Relaxed crystal structures

CsHIF7 (P-1), relaxed in r2SCAN:
{"group": "P-1", "cell": {"a": 5.32, "b": 8.204, "c": 8.444, "alpha": 108.76, "beta": 106.23, "gamma": 92.15}, "sites": [["Cs", "2i", 0.1553, 0.3307, 0.2264], ["H", "2i", 0.1886, 0.7148, 0.5555], ["I", "2i", 0.3037, 0.1472, 0.7318], ["F", "2i", 0.0587, 0.8468, 0.5314], ["F", "2i", 0.1135, 0.33, 0.8332], ["F", "2i", 0.2271, 0.0364, 0.8888], ["F", "2i", 0.2719, 0.6167, 0.5849], ["F", "2i", 0.4093, 0.9886, 0.2911], ["F", "2i", 0.4353, 0.7258, 0.0568], ["F", "2i", 0.4712, 0.3071, 0.6557]]}

Cs2BrClF2 (I4mm), relaxed in r2SCAN:
{"group": "I4mm", "cell": {"a": 4.266, "c": 19.787}, "sites": [["Cs", "2a", 0, 0, 0.3272], ["Cs", "2a", 0, 0, 0.6609], ["Br", "2a", 0, 0, 0.0509], ["Cl", "2a", 0, 0, 0.937], ["F", "2a", 0, 0, 0.1665], ["F", "2a", 0, 0, 0.802]]}

Cs2IBrF2 (I4mm), relaxed in r2SCAN:
{"group": "I4mm", "cell": {"a": 4.33, "c": 21.074}, "sites": [["Cs", "2a", 0, 0, 0.327], ["Cs", "2a", 0, 0, 0.6719], ["I", "2a", 0, 0, 0.0588], ["Br", "2a", 0, 0, 0.9366], ["F", "2a", 0, 0, 0.1723], ["F", "2a", 0, 0, 0.8034]]}

Cs2ClF3 (I4mm), relaxed in r2SCAN:
{"group": "I4mm", "cell": {"a": 4.152, "c": 18.876}, "sites": [["Cs", "2a", 0, 0, 0.344], ["Cs", "2a", 0, 0, 0.6514], ["Cl", "2a", 0, 0, 0.0386], ["F", "2a", 0, 0, 0.9448], ["F", "2a", 0, 0, 0.1451], ["F", "2a", 0, 0, 0.7967]]}

Cs2BrClF2 (P4/mmm), relaxed in r2SCAN:
{"group": "P4/mmm", "cell": {"a": 4.096, "c": 10.511}, "sites": [["Cs", "2h", 0.5, 0.5, 0.2023], ["Cl", "1a", 0, 0, 0], ["Br", "1b", 0, 0, 0.5], ["F", "2g", 0, 0, 0.3115]]}

Cs2BrClF2 (Cmcm), relaxed in r2SCAN:
{"group": "Cmcm", "cell": {"a": 6.037, "b": 19.693, "c": 6.039}, "sites": [["Cs", "4c", 0, 0.5808, 0.25], ["Cs", "4c", 0, 0.9158, 0.25], ["Br", "4c", 0, 0.3075, 0.25], ["Cl", "4c", 0, 0.1932, 0.25], ["F", "4c", 0, 0.425, 0.25], ["F", "4c", 0, 0.06, 0.25]]}

Cs2BrClF2 (R-3m), relaxed in r2SCAN:
{"group": "R-3m", "cell": {"a": 4.963, "c": 29.541}, "sites": [["Cs", "6c", 0, 0, 0.2657], ["Cl", "3a", 0, 0, 0], ["Br", "3b", 0, 0, 0.5], ["F", "6c", 0, 0, 0.4332]]}
